Relaxed surfaces of Pt4CdSi3Ga4 (R3m)

Miller indices refer to the conventional cell with roughly a = 4.1 Å, c = 43.8 Å. A slab's termination, or an adsorbate's site, needn't be the most stable one. Unless it was free, the lattice is the bulk crystal's, which may come from another functional.

A (10-14) slab (4 Cd, 16 Ga, 16 Pt and 12 Si atoms), relaxed in r2SCAN with the first 24 atoms held:
48
Lattice="4.0812 0 0 0 15.3296 0 0 0 26.3182" pbc="T T F"
Si 2.041 4.449 10.553
Si 0 0.152 10.703
Ga 0 7.927 10.668
Ga 2.041 11.704 10.685
Pt 0 5.413 11.48
Pt 2.041 9.269 11.472
Pt 0 13.139 11.46
Pt 2.041 0.999 11.668
Cd 0 2.839 12.311
Ga 2.041 6.812 12.266
Ga 0 10.564 12.292
Si 2.041 14.057 12.402
Si 0 5.535 13.917
Ga 2.041 9.013 14.031
Ga 0 12.791 14.049
Si 2.041 1.239 14.067
Pt 2.041 6.5 14.843
Pt 0 10.355 14.836
Pt 2.041 14.226 14.823
Pt 0 2.086 15.031
Ga 0 7.899 15.629
Cd 2.041 3.925 15.675
Ga 2.041 11.651 15.655
Si 0 15.143 15.765
Ga 2.041 6.832 7.421
Si 0 3.324 7.498
Ga 0 10.678 7.494
Si 2.041 14.408 7.55
Pt 2.041 4.36 8.131
Pt 0 8.179 8.126
Pt 2.041 12.094 8.171
Pt 0 0.07 8.297
Ga 0 5.718 8.904
Ga 2.041 9.501 8.857
Cd 2.041 1.804 8.994
Si 0 13.104 9.019
Si 2.041 6.573 17.316
Ga 0 10.121 17.417
Ga 2.041 13.816 17.414
Si 0 2.157 17.454
Pt 0 7.589 18.117
Pt 2.041 11.396 18.213
Pt 0 15.152 18.209
Pt 2.041 3.019 18.271
Cd 0 4.887 18.549
Ga 2.041 8.955 18.861
Si 2.041 0.789 18.996
Ga 0 12.668 18.954

A (10-17) slab (4 Cd, 16 Ga, 16 Pt and 12 Si atoms), relaxed in r2SCAN with the first 18 atoms held:
48
Lattice="4.0812 0 0 -2.0406 16.7571 0 0 0 26.8812" pbc="T T F"
Cd 2.041 6.821 11.303
Pt 2.041 1.724 11.478
Ga 0 13.215 11.748
Si 0 2.812 12.216
Si 2.041 9.785 12.334
Pt 2.041 14.692 12.267
Ga 0 16.125 12.81
Pt 0 10.916 13.048
Si 0 5.606 13.344
Ga 2.041 12.444 13.538
Ga 2.041 1.902 14.084
Pt 2.041 6.629 14.118
Cd 0 8.561 14.38
Pt 0 3.463 14.555
Ga 2.041 14.955 14.825
Si 2.041 4.551 15.293
Pt 0 16.431 15.344
Si 0 11.525 15.411
Si 0.001 2.342 7.453
Pt 2.042 3.461 8.023
Ga 0 15.345 8.11
Cd 0 5.532 8.271
Pt 0 0.148 8.475
Ga 2.041 11.508 8.839
Si 2.041 1.276 9.096
Pt 0 12.984 9.208
Si 0 8.027 9.358
Ga 2.04 14.435 9.649
Pt 2.041 9.177 9.973
Si 2.041 3.877 10.341
Ga 0 10.667 10.439
Ga 0 0.167 11.035
Pt 0 4.908 11.079
Ga -0.001 1.105 15.916
Pt 2.04 12.651 16.122
Si 2.04 7.22 16.471
Ga 0 14.166 16.564
Pt -0.001 8.223 17.11
Cd 2.04 10.121 17.148
Ga 0 3.603 17.164
Pt 2.04 5.077 17.687
Ga -0.001 16.732 17.911
Si -0.001 6.181 18.268
Pt -0.001 1.395 18.448
Si 2.041 13.297 18.457
Ga 2.04 2.793 18.933
Pt 0 14.395 19.063
Ga 2.041 15.886 19.585
